Relaxed structures from a DFT study of interstitial C at the coincidence interface of NiAl(110) with bcc Ta(110)

They can include metastable forms and reference structures, such as a clean host or a free molecule. Learned potentials proposed many of the starting structures, and made any amorphous part.

A periodic cell (Al48CNi48Ta36), relaxed in r2SCAN with the first 21 atoms held:
133
Lattice="8.5906 0 0 2.8635 8.0993 0 1.9081 0.719 25.8135" pbc="T T T"
Ta 4.364 1.773 21.035
Ta 7.228 1.773 21.035
Ta 10.091 1.773 21.035
Ta 4.667 7.039 21.037
Ta 7.531 7.039 21.037
Ta 10.395 7.039 21.037
Ta 3.089 4.404 21.104
Ta 5.953 4.404 21.104
Ta 8.816 4.404 21.104
Ni 4.522 8.462 23.332
Ni 7.386 8.462 23.332
Ni 10.249 8.462 23.332
Al 3.049 2.422 23.39
Al 5.913 2.422 23.39
Al 8.776 2.422 23.39
Ni 4.52 4.415 23.36
Ni 7.384 4.415 23.36
Ni 10.247 4.415 23.36
Al 5.99 6.406 23.39
Al 8.854 6.406 23.39
Al 11.718 6.406 23.39
Al 1.177 1.678 1.605
Al 4.041 1.678 1.605
Al 6.905 1.678 1.605
Ni 2.612 3.702 1.607
Ni 5.475 3.703 1.606
Ni 8.339 3.704 1.607
Al 4.047 5.728 1.605
Al 6.91 5.728 1.605
Al 9.774 5.728 1.605
Ni 5.475 7.752 1.598
Ni 8.339 7.753 1.597
Ni 11.203 7.753 1.597
Ni 2.61 1.68 3.629
Ni 5.475 1.68 3.629
Ni 8.34 1.68 3.629
Al 4.043 3.709 3.626
Al 6.907 3.709 3.626
Al 9.771 3.709 3.626
Ni 2.612 5.736 3.627
Ni 5.475 5.737 3.627
Ni 8.34 5.737 3.627
Al 4.043 7.757 3.62
Al 6.907 7.757 3.62
Al 9.772 7.757 3.621
Al 1.18 1.689 5.65
Al 4.041 1.689 5.647
Al 6.91 1.689 5.648
Ni 2.609 3.711 5.648
Ni 5.475 3.711 5.646
Ni 8.341 3.71 5.646
Al 6.907 5.738 5.649
Al 9.771 5.739 5.65
Ni 5.473 7.766 5.639
Ni 8.339 7.766 5.638
Ni 11.205 7.766 5.64
Al 4.043 5.738 5.65
Ni 2.606 1.692 7.673
Ni 5.475 1.693 7.661
Ni 8.344 1.694 7.674
Al 4.041 3.72 7.665
Al 6.906 3.719 7.663
Al 9.768 3.719 7.672
Ni 2.612 5.744 7.676
Ni 5.475 5.742 7.675
Ni 8.339 5.744 7.675
Al 4.046 7.767 7.67
Al 6.908 7.767 7.66
Al 9.773 7.766 7.662
Al 4.057 1.698 9.68
Al 6.892 1.697 9.679
Al 9.77 1.698 9.72
Ni 2.613 3.704 9.687
Ni 5.47 3.709 9.685
Ni 8.319 3.703 9.689
Al 6.907 5.748 9.692
Al 9.776 5.74 9.699
Al 4.038 5.756 9.699
Ni 5.495 7.792 9.687
Ni 8.342 7.787 9.683
Ni 11.201 7.791 9.686
Ni 2.687 1.718 11.68
Ni 5.474 1.704 11.742
Ni 8.26 1.689 11.679
Al 9.732 3.743 11.695
Al 4.027 3.774 11.689
Al 6.874 3.76 11.712
Ni 8.332 5.74 11.728
Ni 5.482 5.762 11.728
Al 6.94 7.745 11.714
Al 9.785 7.731 11.688
Al 4.084 7.762 11.695
Ni 11.202 5.754 11.776
Ta 5.35 3.128 14.039
Ta 2.531 3.271 14.026
Ta 4.075 5.759 14.003
Ta 6.905 5.76 13.988
Ta 9.734 5.768 14.002
Ta 11.287 8.253 14.026
Ta 8.469 8.391 14.043
Ta 8.189 3.121 14.058
Ta 5.63 8.392 14.063
C 9.776 1.71 14.208
Ta 4.076 1.709 16.39
Ta 6.906 1.702 16.389
Ta 9.786 1.706 16.405
Ta 5.993 4.422 16.413
Ta 8.849 4.438 16.43
Ta 4.947 7.082 16.441
Ta 7.802 7.098 16.422
Ta 3.135 4.442 16.455
Ta 10.657 7.082 16.466
Ta 5.042 3.074 18.698
Ta 7.908 3.075 18.701
Ta 10.775 3.08 18.716
Ta 4.007 5.741 18.724
Ta 6.871 5.74 18.704
Ta 9.731 5.741 18.725
Ta 5.935 8.461 18.747
Ta 8.798 8.461 18.746
Ta 11.66 8.46 18.768
Ni 4.51 2.37 25.398
Ni 7.374 2.37 25.398
Ni 10.237 2.37 25.397
Al 5.952 4.417 25.399
Al 8.816 4.417 25.399
Al 11.679 4.417 25.399
Ni 4.53 6.465 25.398
Ni 7.394 6.465 25.398
Ni 10.257 6.465 25.398
Al 5.953 8.467 25.378
Al 8.816 8.467 25.379
Al 11.68 8.467 25.378

A periodic cell (Al48CNi48Ta36), relaxed in r2SCAN with the first 21 atoms held:
133
Lattice="8.5906 0 0 2.8635 8.0993 0 1.9081 0.719 25.8135" pbc="T T T"
Ta 4.364 1.773 21.035
Ta 7.228 1.773 21.035
Ta 10.091 1.773 21.035
Ta 4.667 7.039 21.037
Ta 7.531 7.039 21.037
Ta 10.395 7.039 21.037
Ta 3.089 4.404 21.104
Ta 5.953 4.404 21.104
Ta 8.816 4.404 21.104
Ni 4.522 8.462 23.332
Ni 7.386 8.462 23.332
Ni 10.249 8.462 23.332
Al 3.049 2.422 23.39
Al 5.913 2.422 23.39
Al 8.776 2.422 23.39
Ni 4.52 4.415 23.36
Ni 7.384 4.415 23.36
Ni 10.247 4.415 23.36
Al 5.99 6.406 23.39
Al 8.854 6.406 23.39
Al 11.718 6.406 23.39
Al 1.178 1.678 1.607
Al 4.041 1.678 1.608
Al 6.905 1.677 1.608
Ni 2.611 3.703 1.61
Ni 5.476 3.702 1.611
Ni 8.34 3.702 1.609
Al 4.048 5.726 1.609
Al 6.91 5.727 1.61
Al 9.773 5.728 1.609
Ni 5.475 7.752 1.6
Ni 8.338 7.752 1.601
Ni 11.204 7.751 1.601
Ni 2.609 1.678 3.632
Ni 5.475 1.677 3.633
Ni 8.341 1.676 3.631
Al 4.044 3.706 3.63
Al 6.908 3.706 3.632
Al 9.769 3.708 3.631
Ni 2.612 5.734 3.63
Ni 5.476 5.733 3.633
Ni 8.339 5.736 3.634
Al 4.045 7.754 3.626
Al 6.906 7.755 3.627
Al 9.771 7.755 3.625
Al 6.912 1.687 5.65
Ni 8.34 7.766 5.649
Ni 11.205 7.761 5.645
Al 1.18 1.686 5.655
Al 4.039 1.685 5.65
Ni 2.609 3.709 5.652
Ni 5.474 3.705 5.655
Ni 8.342 3.71 5.658
Al 4.044 5.734 5.655
Al 6.907 5.735 5.657
Al 9.771 5.736 5.656
Ni 5.473 7.761 5.651
Ni 2.607 1.686 7.679
Ni 5.476 1.689 7.658
Ni 8.343 1.695 7.678
Al 4.034 3.715 7.669
Al 6.909 3.719 7.674
Al 9.768 3.714 7.684
Ni 2.612 5.739 7.681
Ni 5.473 5.738 7.682
Ni 8.34 5.741 7.681
Al 4.046 7.764 7.682
Al 6.905 7.76 7.674
Al 9.781 7.763 7.669
Al 4.066 1.69 9.674
Al 6.885 1.694 9.677
Al 9.769 1.693 9.725
Ni 2.603 3.689 9.706
Ni 5.458 3.716 9.671
Ni 8.326 3.694 9.718
Al 6.907 5.744 9.711
Al 9.776 5.732 9.703
Al 4.038 5.754 9.704
Ni 5.486 7.792 9.72
Ni 8.357 7.768 9.672
Ni 11.212 7.797 9.707
Ni 2.809 1.704 11.742
Ni 5.473 1.7 11.748
Al 9.733 3.681 11.72
Al 4.002 3.79 11.713
Al 6.812 3.788 11.709
Al 7.003 7.707 11.712
Al 9.814 7.702 11.718
Al 4.079 7.811 11.727
Ni 8.139 1.694 11.75
Ni 8.374 5.691 11.768
Ni 11.2 5.74 11.755
Ni 5.439 5.799 11.77
C 9.772 1.71 12.91
Ta 8.1 3.115 14.037
Ta 4.04 5.774 14.018
Ta 6.905 5.764 14.017
Ta 9.768 5.754 14.019
Ta 5.723 8.41 14.039
Ta 2.349 3.118 14.142
Ta 5.25 3.111 14.055
Ta 8.572 8.419 14.055
Ta 11.472 8.406 14.15
Ta 4.065 1.705 16.377
Ta 6.922 1.71 16.376
Ta 3.125 4.436 16.444
Ta 5.98 4.42 16.398
Ta 8.837 4.425 16.409
Ta 4.962 7.1 16.416
Ta 7.819 7.105 16.405
Ta 9.792 1.709 16.487
Ta 10.676 7.088 16.452
Ta 5.045 3.071 18.689
Ta 7.904 3.078 18.696
Ta 10.775 3.078 18.712
Ta 4.013 5.744 18.706
Ta 6.875 5.741 18.694
Ta 9.734 5.74 18.704
Ta 5.94 8.459 18.741
Ta 8.802 8.462 18.733
Ta 11.662 8.457 18.759
Ni 4.51 2.37 25.399
Ni 7.374 2.37 25.399
Ni 10.237 2.37 25.399
Al 5.952 4.417 25.401
Al 8.815 4.417 25.401
Al 11.679 4.417 25.4
Ni 4.53 6.465 25.401
Ni 7.394 6.465 25.399
Ni 10.257 6.465 25.4
Al 5.953 8.467 25.38
Al 8.816 8.468 25.381
Al 11.68 8.467 25.381

A periodic cell (Al48CNi48Ta36), relaxed in r2SCAN with the first 21 atoms held:
133
Lattice="8.5906 0 0 2.8635 8.0993 0 1.9081 0.719 25.8135" pbc="T T T"
Ta 4.364 1.773 21.035
Ta 7.228 1.773 21.035
Ta 10.091 1.773 21.035
Ta 4.667 7.039 21.037
Ta 7.531 7.039 21.037
Ta 10.395 7.039 21.037
Ta 3.089 4.404 21.104
Ta 5.953 4.404 21.104
Ta 8.816 4.404 21.104
Ni 4.522 8.462 23.332
Ni 7.386 8.462 23.332
Ni 10.249 8.462 23.332
Al 3.049 2.422 23.39
Al 5.913 2.422 23.39
Al 8.776 2.422 23.39
Ni 4.52 4.415 23.36
Ni 7.384 4.415 23.36
Ni 10.247 4.415 23.36
Al 5.99 6.406 23.39
Al 8.854 6.406 23.39
Al 11.718 6.406 23.39
Al 1.167 1.658 1.608
Al 4.029 1.658 1.609
Al 6.893 1.657 1.608
Ni 2.601 3.683 1.609
Ni 5.464 3.68 1.606
Ni 8.326 3.681 1.607
Al 4.036 5.706 1.601
Al 6.899 5.706 1.601
Al 9.761 5.706 1.6
Ni 5.465 7.732 1.596
Ni 8.327 7.732 1.595
Ni 11.191 7.732 1.595
Ni 2.593 1.646 3.638
Ni 5.458 1.644 3.639
Ni 8.321 1.643 3.635
Al 4.027 3.673 3.627
Al 6.89 3.673 3.627
Al 9.751 3.673 3.627
Ni 2.594 5.7 3.616
Ni 5.461 5.702 3.619
Ni 8.321 5.701 3.62
Al 4.027 7.724 3.615
Al 6.89 7.725 3.619
Al 9.753 7.723 3.615
Ni 2.587 3.663 5.648
Ni 5.454 3.667 5.648
Al 4.02 5.692 5.632
Al 6.884 5.697 5.641
Al 9.749 5.693 5.637
Ni 5.449 7.726 5.635
Ni 8.32 7.723 5.634
Ni 11.18 7.717 5.624
Al 1.151 1.646 5.66
Al 4.021 1.645 5.657
Al 6.889 1.646 5.658
Ni 8.315 3.67 5.652
Ni 2.591 5.686 7.645
Ni 5.431 5.696 7.645
Ni 8.319 5.702 7.649
Ni 2.577 1.64 7.685
Ni 5.455 1.644 7.681
Ni 8.305 1.657 7.703
Al 4.012 3.66 7.665
Al 6.874 3.67 7.673
Al 9.736 3.665 7.674
Al 4.005 7.72 7.656
Al 6.882 7.716 7.656
Al 9.758 7.719 7.656
Al 6.849 5.673 9.642
Al 4.011 1.619 9.706
Al 6.865 1.63 9.732
Al 9.724 1.631 9.73
Ni 2.573 3.615 9.687
Ni 5.417 3.628 9.692
Ni 8.288 3.653 9.723
Al 4.007 5.672 9.678
Al 9.768 5.671 9.661
Ni 5.429 7.722 9.659
Ni 8.339 7.711 9.662
Ni 11.183 7.723 9.7
Ni 8.301 5.61 11.582
Al 6.896 7.665 11.606
Al 3.933 3.665 11.703
Al 6.814 3.671 11.715
Al 9.694 3.666 11.716
Ni 5.417 5.621 11.714
Ni 11.198 5.659 11.729
Al 4.09 7.643 11.709
Al 9.809 7.669 11.723
Ni 2.569 1.601 11.784
Ni 8.285 1.612 11.803
Ni 5.401 1.673 11.769
C 8.277 6.922 12.963
Ta 6.91 5.713 14.048
Ta 9.809 5.707 14.009
Ta 4.053 5.755 14.002
Ta 2.365 3.055 14.076
Ta 5.216 3.128 14.069
Ta 8.084 3.108 14.097
Ta 5.843 8.408 14.098
Ta 11.622 8.46 14.097
Ta 5.948 0.41 14.196
Ta 4.096 1.718 16.402
Ta 6.978 1.73 16.436
Ta 9.836 1.705 16.406
Ta 3.126 4.425 16.391
Ta 5.983 4.422 16.423
Ta 8.858 4.424 16.419
Ta 4.989 7.105 16.416
Ta 10.718 7.107 16.412
Ta 7.847 7.108 16.474
Ta 5.048 3.076 18.705
Ta 7.917 3.075 18.706
Ta 10.779 3.079 18.7
Ta 4.017 5.747 18.692
Ta 6.879 5.743 18.71
Ta 9.748 5.742 18.702
Ta 5.959 8.464 18.75
Ta 8.823 8.464 18.763
Ta 11.684 8.462 18.752
Ni 4.505 2.361 25.399
Ni 7.368 2.361 25.399
Ni 10.232 2.361 25.398
Al 5.945 4.408 25.399
Al 8.809 4.408 25.399
Al 11.673 4.408 25.4
Ni 4.525 6.458 25.395
Ni 7.388 6.457 25.395
Ni 10.251 6.457 25.395
Al 5.947 8.46 25.378
Al 8.81 8.459 25.378
Al 11.674 8.459 25.378

A periodic cell (Al48CNi48Ta36), relaxed in r2SCAN with the first 21 atoms held:
133
Lattice="8.5906 0 0 2.8635 8.0993 0 1.9081 0.719 25.8135" pbc="T T T"
Ta 4.364 1.773 21.035
Ta 7.228 1.773 21.035
Ta 10.091 1.773 21.035
Ta 4.667 7.039 21.037
Ta 7.531 7.039 21.037
Ta 10.395 7.039 21.037
Ta 3.089 4.404 21.104
Ta 5.953 4.404 21.104
Ta 8.816 4.404 21.104
Ni 4.522 8.462 23.332
Ni 7.386 8.462 23.332
Ni 10.249 8.462 23.332
Al 3.049 2.422 23.39
Al 5.913 2.422 23.39
Al 8.776 2.422 23.39
Ni 4.52 4.415 23.36
Ni 7.384 4.415 23.36
Ni 10.247 4.415 23.36
Al 5.99 6.406 23.39
Al 8.854 6.406 23.39
Al 11.718 6.406 23.39
Al 1.187 1.695 1.609
Al 4.05 1.694 1.61
Al 6.914 1.695 1.609
Ni 2.622 3.72 1.605
Ni 5.484 3.721 1.605
Ni 8.349 3.72 1.604
Al 4.056 5.745 1.601
Al 6.919 5.745 1.6
Al 9.784 5.745 1.6
Ni 5.485 7.769 1.597
Ni 8.348 7.767 1.6
Ni 11.213 7.769 1.597
Ni 2.625 1.709 3.64
Ni 5.49 1.707 3.64
Ni 8.353 1.71 3.637
Al 4.058 3.734 3.625
Al 6.921 3.735 3.621
Al 9.785 3.736 3.622
Ni 2.627 5.765 3.619
Ni 5.488 5.764 3.618
Ni 8.354 5.768 3.615
Al 4.057 7.786 3.622
Al 6.921 7.787 3.621
Al 9.787 7.787 3.621
Ni 2.626 3.744 5.642
Ni 5.498 3.741 5.643
Ni 8.357 3.75 5.633
Al 4.063 5.77 5.641
Al 6.927 5.774 5.631
Al 9.788 5.774 5.636
Ni 5.493 7.801 5.641
Ni 8.359 7.804 5.64
Ni 11.222 7.797 5.644
Al 1.194 1.722 5.66
Al 4.062 1.724 5.658
Al 6.932 1.722 5.661
Ni 2.627 5.774 7.647
Ni 5.514 5.78 7.644
Ni 8.354 5.789 7.644
Ni 2.628 1.732 7.683
Ni 5.504 1.736 7.686
Ni 8.367 1.718 7.707
Al 4.063 3.759 7.659
Al 6.94 3.754 7.661
Al 9.777 3.756 7.66
Al 4.071 7.805 7.67
Al 6.933 7.815 7.663
Al 9.8 7.81 7.671
Al 4.096 5.81 9.64
Al 4.067 1.762 9.708
Al 6.944 1.751 9.732
Al 9.804 1.752 9.735
Ni 2.604 3.769 9.665
Ni 5.511 3.758 9.664
Ni 8.352 3.758 9.705
Al 6.937 5.809 9.678
Al 9.767 5.811 9.659
Ni 11.246 7.83 9.72
Ni 5.528 7.854 9.692
Ni 8.37 7.867 9.686
Al 4.041 3.82 11.611
Ni 11.237 5.883 11.572
Al 6.854 3.843 11.71
Al 9.733 3.822 11.725
Ni 8.337 5.822 11.725
Ni 5.526 5.859 11.715
Al 4.132 7.816 11.717
Al 7.013 7.82 11.706
Al 9.84 7.822 11.718
Ni 2.671 1.716 11.772
Ni 5.503 1.79 11.786
Ni 8.377 1.783 11.804
C 2.669 4.597 12.963
Ta 4.035 5.811 14.048
Ta 6.896 5.769 14
Ta 9.731 5.817 14.01
Ta 5.129 3.116 14.097
Ta 7.939 3.069 14.1
Ta 5.743 8.388 14.073
Ta 11.465 8.422 14.098
Ta 8.59 8.466 14.08
Ta 2.161 3.007 14.193
Ta 4.032 1.691 16.398
Ta 6.883 1.706 16.404
Ta 9.74 1.679 16.437
Ta 5.949 4.416 16.409
Ta 8.816 4.413 16.405
Ta 4.954 7.097 16.434
Ta 7.814 7.094 16.402
Ta 10.674 7.096 16.425
Ta 3.092 4.414 16.465
Ta 5.023 3.068 18.703
Ta 7.889 3.072 18.706
Ta 10.749 3.069 18.713
Ta 4.001 5.736 18.711
Ta 6.863 5.731 18.696
Ta 9.723 5.735 18.702
Ta 8.797 8.453 18.745
Ta 5.937 8.455 18.75
Ta 11.658 8.454 18.754
Ni 4.516 2.377 25.4
Ni 7.378 2.376 25.401
Ni 10.242 2.377 25.399
Al 5.957 4.424 25.399
Al 8.82 4.424 25.399
Al 11.684 4.423 25.399
Ni 4.535 6.472 25.394
Ni 7.398 6.472 25.395
Ni 10.262 6.47 25.395
Al 5.957 8.475 25.378
Al 8.822 8.475 25.379
Al 11.684 8.475 25.379

A slab (Al48CNi48Ta36), relaxed in r2SCAN with the first 21 atoms held:
133
Lattice="8.5906 0 0 2.8635 8.0993 0 0 0 36.48" pbc="T T F"
Ta 1.503 1.775 13.38
Ta 4.367 1.775 13.38
Ta 7.23 1.775 13.38
Ta 3.086 4.408 13.448
Ta 5.95 4.408 13.448
Ta 8.814 4.408 13.448
Ta 4.67 7.041 13.38
Ta 7.533 7.041 13.38
Ta 10.397 7.041 13.38
Ni 1.654 0.359 15.676
Ni 4.518 0.359 15.676
Ni 7.381 0.359 15.676
Al 3.048 2.416 15.734
Al 5.911 2.416 15.734
Al 8.775 2.416 15.734
Ni 1.654 4.408 15.704
Ni 4.518 4.408 15.704
Ni 7.382 4.408 15.704
Al 3.125 6.4 15.734
Al 5.989 6.4 15.734
Al 8.852 6.4 15.734
C 3.087 4.408 6.189
Ta 1.885 2.764 6.402
Ta 4.289 6.052 6.402
Ta 3.195 0.302 6.492
Ta 5.95 0.358 6.459
Ta 8.706 0.414 6.492
Ta 7.735 3.043 6.473
Ta 4.857 3.12 6.493
Ta 9.906 5.695 6.493
Ta 7.029 5.772 6.472
Ta 3.087 4.408 8.636
Ta 4.034 1.696 8.747
Ta 6.881 1.71 8.748
Ta 5.951 4.426 8.713
Ta 8.813 4.389 8.713
Ta 7.883 7.106 8.748
Ta 10.73 7.12 8.747
Ta 1.146 1.675 8.813
Ta 5.028 7.141 8.813
Ta 2.165 3.089 11.04
Ta 5.017 3.084 11.036
Ta 4.008 5.727 11.04
Ta 9.748 5.732 11.036
Ta 0.222 0.356 11.115
Ta 3.088 0.36 11.115
Ta 5.95 0.358 11.1
Ta 7.885 3.083 11.052
Ta 6.878 5.733 11.052
Al 0.223 0.359 17.729
Al 3.086 0.359 17.729
Al 5.95 0.359 17.729
Ni 1.645 2.361 17.746
Ni 4.508 2.361 17.746
Ni 7.372 2.362 17.746
Al 3.086 4.409 17.75
Al 5.95 4.409 17.75
Al 8.814 4.409 17.75
Ni 4.528 6.457 17.746
Ni 7.391 6.457 17.746
Ni 10.255 6.457 17.746
Ni 1.655 0.36 19.767
Ni 4.518 0.36 19.766
Ni 7.382 0.36 19.766
Al 3.084 2.386 19.771
Al 5.947 2.386 19.771
Al 8.811 2.386 19.771
Ni 1.655 4.41 19.775
Ni 4.518 4.41 19.775
Ni 7.382 4.41 19.775
Al 3.089 6.434 19.771
Al 5.953 6.434 19.771
Al 8.816 6.434 19.771
Al 0.223 0.361 21.793
Al 3.086 0.361 21.793
Al 5.95 0.361 21.793
Ni 1.654 2.382 21.796
Ni 4.518 2.382 21.795
Ni 7.381 2.382 21.795
Al 3.087 4.411 21.798
Al 5.95 4.411 21.798
Al 8.814 4.411 21.798
Ni 4.519 6.44 21.796
Ni 7.382 6.44 21.795
Ni 10.246 6.44 21.795
Ni 1.655 0.362 23.816
Ni 4.518 0.362 23.816
Ni 7.382 0.362 23.816
Al 3.086 2.387 23.823
Al 5.95 2.387 23.823
Al 8.813 2.387 23.823
Ni 1.655 4.412 23.824
Ni 4.518 4.412 23.824
Ni 7.382 4.412 23.824
Al 3.087 6.436 23.823
Al 5.95 6.436 23.823
Al 8.814 6.436 23.823
Al 0.223 0.363 25.84
Al 3.087 0.363 25.84
Al 5.95 0.363 25.84
Al 3.087 4.412 25.843
Al 5.95 4.412 25.843
Al 8.814 4.412 25.843
Ni 1.655 2.387 25.86
Ni 4.518 2.387 25.86
Ni 7.382 2.387 25.86
Ni 4.518 6.438 25.86
Ni 7.382 6.438 25.86
Ni 10.245 6.438 25.86
Ni 1.655 0.363 27.851
Ni 4.518 0.363 27.851
Ni 7.382 0.363 27.851
Al 3.086 2.388 27.878
Al 5.95 2.388 27.878
Al 8.813 2.388 27.878
Ni 1.655 4.413 27.855
Ni 4.518 4.413 27.856
Ni 7.382 4.413 27.855
Al 3.087 6.438 27.878
Al 5.95 6.438 27.878
Al 8.814 6.438 27.878
Ni 1.655 2.389 29.791
Ni 4.518 2.389 29.791
Ni 7.382 2.389 29.791
Ni 4.518 6.438 29.791
Ni 7.382 6.438 29.791
Ni 10.245 6.438 29.791
Al 0.223 0.364 29.973
Al 3.086 0.364 29.973
Al 5.95 0.364 29.973
Al 3.087 4.413 29.974
Al 5.95 4.413 29.974
Al 8.814 4.413 29.974

A slab (Al48CNi48Ta36), relaxed in r2SCAN with the first 21 atoms held:
133
Lattice="8.5906 0 0 2.8635 8.0993 0 0 0 36.48" pbc="T T F"
Ta 1.503 1.775 13.38
Ta 4.367 1.775 13.38
Ta 7.23 1.775 13.38
Ta 3.086 4.408 13.448
Ta 5.95 4.408 13.448
Ta 8.814 4.408 13.448
Ta 4.67 7.041 13.38
Ta 7.533 7.041 13.38
Ta 10.397 7.041 13.38
Ni 1.654 0.359 15.676
Ni 4.518 0.359 15.676
Ni 7.381 0.359 15.676
Al 3.048 2.416 15.734
Al 5.911 2.416 15.734
Al 8.775 2.416 15.734
Ni 1.654 4.408 15.704
Ni 4.518 4.408 15.704
Ni 7.382 4.408 15.704
Al 3.125 6.4 15.734
Al 5.989 6.4 15.734
Al 8.852 6.4 15.734
Ta 0.221 0.36 6.503
Ta 3.085 0.36 6.503
Ta 5.948 0.36 6.503
Ta 2.129 3.048 6.501
Ta 4.993 3.049 6.501
Ta 7.856 3.048 6.501
Ta 4.041 5.77 6.501
Ta 6.905 5.771 6.501
Ta 9.768 5.771 6.501
Ta 1.189 1.706 8.742
Ta 4.053 1.707 8.742
Ta 6.916 1.707 8.743
Ta 3.085 4.409 8.724
Ta 5.949 4.409 8.725
Ta 8.812 4.409 8.724
Ta 4.981 7.112 8.742
Ta 7.845 7.112 8.742
Ta 10.709 7.112 8.742
Ta 2.166 3.08 11.047
Ta 5.03 3.08 11.047
Ta 7.893 3.08 11.047
Ta 4.004 5.738 11.047
Ta 6.868 5.738 11.047
Ta 9.731 5.738 11.047
Ta 0.222 0.36 11.099
Ta 3.086 0.359 11.099
Ta 5.949 0.359 11.099
Al 0.223 0.357 17.729
Al 3.086 0.357 17.728
Al 5.95 0.357 17.728
Ni 1.645 2.36 17.744
Ni 4.508 2.359 17.744
Ni 7.372 2.36 17.746
Al 3.087 4.408 17.749
Al 5.95 4.408 17.749
Al 8.813 4.408 17.749
Ni 4.528 6.455 17.747
Ni 7.391 6.455 17.747
Ni 10.256 6.454 17.747
Ni 1.655 0.357 19.767
Ni 4.517 0.356 19.764
Ni 7.382 0.357 19.765
Al 3.084 2.382 19.768
Al 5.947 2.381 19.768
Al 8.811 2.382 19.768
Ni 1.655 4.406 19.773
Ni 4.518 4.405 19.776
Ni 7.382 4.405 19.773
Al 3.09 6.431 19.775
Al 5.952 6.43 19.775
Al 8.816 6.43 19.772
Al 0.221 0.353 21.793
Al 3.09 0.352 21.794
Al 5.948 0.355 21.791
Ni 1.655 2.373 21.788
Ni 4.517 2.379 21.788
Ni 7.381 2.376 21.789
Al 3.083 4.408 21.799
Al 5.951 4.407 21.798
Al 8.815 4.405 21.797
Ni 4.519 6.433 21.808
Ni 7.386 6.429 21.802
Ni 10.242 6.438 21.802
Ni 1.656 0.351 23.815
Ni 4.526 0.364 23.82
Ni 7.372 0.358 23.82
Al 3.086 2.38 23.81
Al 5.949 2.385 23.808
Al 8.813 2.375 23.808
Ni 1.646 4.394 23.829
Ni 4.517 4.408 23.823
Ni 7.392 4.401 23.829
Al 3.072 6.427 23.829
Al 5.965 6.43 23.829
Al 8.813 6.428 23.838
Al 0.212 0.348 25.834
Al 3.099 0.352 25.838
Ni 1.649 2.361 25.826
Ni 4.524 2.394 25.826
Ni 7.382 2.377 25.818
Al 3.074 4.404 25.842
Al 5.96 4.408 25.838
Ni 4.518 6.429 25.829
Al 5.947 0.353 25.866
Al 8.815 4.402 25.87
Ni 7.405 6.427 25.899
Ni 10.222 6.428 25.899
Ni 1.648 0.382 27.828
Al 3.087 2.377 27.845
Al 5.953 2.359 27.844
Al 8.81 2.395 27.844
Ni 4.524 4.372 27.833
Al 3.119 6.426 27.834
Al 5.917 6.428 27.834
Ni 4.512 0.343 27.887
Ni 7.393 0.355 27.885
Ni 1.662 4.41 27.891
Ni 7.369 4.398 27.89
Al 8.813 6.426 27.982
Ni 4.529 2.324 29.767
Ni 1.643 2.426 29.766
Ni 7.382 2.375 29.773
Ni 4.518 6.425 29.778
Ni 7.065 6.423 29.9
Ni 10.562 6.425 29.9
Al 0.282 0.415 29.987
Al 3.017 0.411 29.981
Al 5.961 0.352 30.008
Al 3.156 4.338 29.983
Al 5.89 4.335 29.99
Al 8.803 4.398 30.01
C 8.813 6.424 30.315
